Relaxed surfaces of RhV3Mg2O8 (R-3m)

Miller indices refer to the conventional cell with roughly a = 6.0 Å, c = 14.6 Å. A slab's termination, or an adsorbate's site, needn't be the most stable one. Unless it was free, the lattice is the bulk crystal's, which may come from another functional.

A (02-21) slab with C added as an adsorbate (1 C, 12 Mg, 48 O, 6 Rh and 18 V atoms, net moment 26 μB), relaxed in RPBE with the first 47 atoms held:
85
Lattice="10.6833 0 0 3.3548 11.4937 0 0 0 22.2257" pbc="T T F"
O 9.533 1.819 6.617
O 12.065 10.6 6.621
O 11.145 7.579 6.747
O 6.885 10.466 6.68
Rh 3.634 11.412 6.736
O 4.169 1.886 6.758
O 5.234 4.705 6.819
O 10.447 4.865 6.761
O 5.83 7.662 6.757
Mg 8.711 9.942 7.132
Mg 7.058 4.163 7.195
V 2.767 0.657 7.305
V 10.031 6.42 7.335
V 5.319 9.461 7.307
V 8.43 0.672 7.374
Mg 10.736 3.081 7.575
V 3.783 3.63 7.553
V 4.579 6.399 7.556
Mg 12.402 8.881 7.563
O 2.946 5.375 7.727
O 7.247 2.384 7.976
O 1.981 2.594 7.994
O 8.117 5.603 7.969
O 3.606 8.246 8
O 8.778 8.163 7.964
O 9.798 11.365 7.96
O 4.808 11.08 8.295
Rh 5.403 1.577 8.53
Rh 7.012 7.268 8.531
O 3.631 0.712 9.137
O 5.999 8.952 9.144
Mg 1.718 5.736 9.231
O 10.482 6.307 9.228
O 8.841 0.53 9.286
O 4.436 3.32 9.293
O 5.272 6.312 9.306
O 9.702 3.41 9.383
O 11.349 9.157 9.371
Mg 3.431 11.474 9.65
V 9.665 8.098 9.839
V 8.037 2.326 9.887
V 2.699 2.372 9.858
V 8.851 5.212 9.863
V 4.32 8.052 9.867
V 10.529 10.959 9.863
Mg 6.943 10.444 10.075
Mg 5.301 4.688 10.495
O 8.005 7.014 10.341
O 6.358 1.279 10.356
O 1.767 4.113 10.423
O 2.593 7.083 10.444
O 7.225 4.134 10.505
O 8.855 9.913 10.459
O 1.05 1.467 10.58
O 3.416 9.698 10.58
Rh 10.714 3.153 11.189
Rh 12.307 8.835 11.187
O 5.775 10.701 11.617
O 9.614 4.829 11.739
O 5.046 7.805 11.748
O 11.298 10.545 11.733
O 3.418 2.149 11.758
O 8.93 2.284 11.758
O 10.43 8.055 11.782
O 4.09 5.015 12.01
Mg 6.977 7.35 12.138
Mg 5.338 1.596 12.176
V 2.451 3.997 12.176
V 3.258 6.761 12.176
V 7.709 4.039 12.392
V 4.239 9.731 12.448
V 9.303 9.794 12.354
Mg 10.675 6.257 12.52
Mg 8.999 0.495 12.556
V 1.783 0.982 12.587
O 1.805 5.701 12.911
O 2.863 8.537 12.948
O 3.502 11.456 12.909
O 1.134 2.788 12.952
O 6.573 2.909 12.987
O 7.352 5.605 12.988
O 7.973 8.839 13.011
O 9.137 11.362 13.045
Rh 6.499 10.7 13.57
C 2.477 0.597 14.409

A (02-21) slab with C added as an adsorbate (1 C, 12 Mg, 48 O, 6 Rh and 18 V atoms, net moment 26 μB), relaxed in RPBE with the first 47 atoms held:
85
Lattice="10.6833 0 0 3.3548 11.4937 0 0 0 22.2257" pbc="T T F"
O 9.533 1.819 6.617
O 12.065 10.6 6.621
O 11.145 7.579 6.747
O 6.885 10.466 6.68
Rh 3.634 11.412 6.736
O 4.169 1.886 6.758
O 5.234 4.705 6.819
O 10.447 4.865 6.761
O 5.83 7.662 6.757
Mg 8.711 9.942 7.132
Mg 7.058 4.163 7.195
V 2.767 0.657 7.305
V 10.031 6.42 7.335
V 5.319 9.461 7.307
V 8.43 0.672 7.374
Mg 10.736 3.081 7.575
V 3.783 3.63 7.553
V 4.579 6.399 7.556
Mg 12.402 8.881 7.563
O 2.946 5.375 7.727
O 7.247 2.384 7.976
O 1.981 2.594 7.994
O 8.117 5.603 7.969
O 3.606 8.246 8
O 8.778 8.163 7.964
O 9.798 11.365 7.96
O 4.808 11.08 8.295
Rh 5.403 1.577 8.53
Rh 7.012 7.268 8.531
O 3.631 0.712 9.137
O 5.999 8.952 9.144
Mg 1.718 5.736 9.231
O 10.482 6.307 9.228
O 8.841 0.53 9.286
O 4.436 3.32 9.293
O 5.272 6.312 9.306
O 9.702 3.41 9.383
O 11.349 9.157 9.371
Mg 3.431 11.474 9.65
V 9.665 8.098 9.839
V 8.037 2.326 9.887
V 2.699 2.372 9.858
V 8.851 5.212 9.863
V 4.32 8.052 9.867
V 10.529 10.959 9.863
Mg 6.943 10.444 10.075
Mg 5.301 4.688 10.495
O 8 7.017 10.345
O 6.352 1.264 10.361
O 1.76 4.113 10.42
O 2.594 7.1 10.433
O 8.864 9.892 10.398
O 7.218 4.113 10.495
O 1.016 1.481 10.582
O 3.382 9.71 10.59
Rh 10.699 3.16 11.192
Rh 12.303 8.843 11.192
O 5.583 10.842 11.42
O 8.933 2.278 11.748
O 10.444 8.037 11.742
O 11.245 10.538 11.747
O 3.411 2.142 11.769
O 9.579 4.829 11.761
O 5.056 7.868 11.771
O 4.083 5.045 12.009
Mg 5.307 1.512 12.188
V 2.443 4.023 12.174
V 3.241 6.796 12.178
Mg 6.989 7.351 12.171
V 9.25 9.753 12.312
V 1.777 0.96 12.438
V 7.681 3.996 12.384
V 4.322 9.732 12.437
Mg 10.639 6.267 12.539
Mg 8.765 0.55 12.644
O 1.783 5.721 12.892
O 2.846 8.534 12.948
Rh 6.856 10.476 12.944
O 10.645 0.011 12.99
O 1.191 2.767 12.954
O 6.622 2.778 12.989
O 7.228 5.541 12.955
O 8.21 8.591 13.143
O 9.097 11.306 13.142
C 4.49 11.162 13.759

A (02-21) slab (12 Mg, 48 O, 6 Rh and 18 V atoms, net moment 28 μB), relaxed in RPBE with the first 47 atoms held:
84
Lattice="10.6833 0 0 3.3548 11.4937 0 0 0 22.2257" pbc="T T F"
O 9.533 1.819 6.617
O 12.065 10.6 6.621
O 11.145 7.579 6.747
O 6.885 10.466 6.68
Rh 3.634 11.412 6.736
O 4.169 1.886 6.758
O 5.234 4.705 6.819
O 10.447 4.865 6.761
O 5.83 7.662 6.757
Mg 8.711 9.942 7.132
Mg 7.058 4.163 7.195
V 2.767 0.657 7.305
V 10.031 6.42 7.335
V 5.319 9.461 7.307
V 8.43 0.672 7.374
Mg 10.736 3.081 7.575
V 3.783 3.63 7.553
V 4.579 6.399 7.556
Mg 12.402 8.881 7.563
O 2.946 5.375 7.727
O 7.247 2.384 7.976
O 1.981 2.594 7.994
O 8.117 5.603 7.969
O 3.606 8.246 8
O 8.778 8.163 7.964
O 9.798 11.365 7.96
O 4.808 11.08 8.295
Rh 5.403 1.577 8.53
Rh 7.012 7.268 8.531
O 3.631 0.712 9.137
O 5.999 8.952 9.144
Mg 1.718 5.736 9.231
O 10.482 6.307 9.228
O 8.841 0.53 9.286
O 4.436 3.32 9.293
O 5.272 6.312 9.306
O 9.702 3.41 9.383
O 11.349 9.157 9.371
Mg 3.431 11.474 9.65
V 9.665 8.098 9.839
V 8.037 2.326 9.887
V 2.699 2.372 9.858
V 8.851 5.212 9.863
V 4.32 8.052 9.867
V 10.529 10.959 9.863
Mg 6.943 10.444 10.075
Mg 5.301 4.688 10.495
O 8.001 7.014 10.343
O 6.354 1.268 10.354
O 1.747 4.112 10.42
O 2.583 7.104 10.433
O 8.862 9.894 10.441
O 7.22 4.118 10.498
O 1.021 1.474 10.58
O 3.389 9.711 10.588
Rh 10.692 3.157 11.195
Rh 12.302 8.847 11.196
O 5.563 10.838 11.427
O 3.414 2.177 11.725
O 5.037 7.829 11.732
O 8.925 2.264 11.763
O 9.587 4.823 11.755
O 10.457 8.041 11.751
O 11.263 10.553 11.763
O 4.074 5.048 12
Mg 6.966 7.339 12.15
Mg 5.299 1.54 12.162
V 2.441 4.025 12.17
V 3.236 6.795 12.173
V 1.699 0.963 12.418
V 7.671 4.001 12.391
V 9.275 9.748 12.353
V 4.254 9.765 12.42
Mg 10.646 6.261 12.531
Mg 8.992 0.484 12.593
O 1.785 5.718 12.908
O 1.19 2.761 12.97
O 6.555 2.842 12.98
O 7.26 5.556 12.968
O 2.849 8.536 12.969
Rh 6.733 10.508 12.991
O 3.489 11.453 13.044
O 8.166 8.606 13.104
O 8.995 11.314 13.104
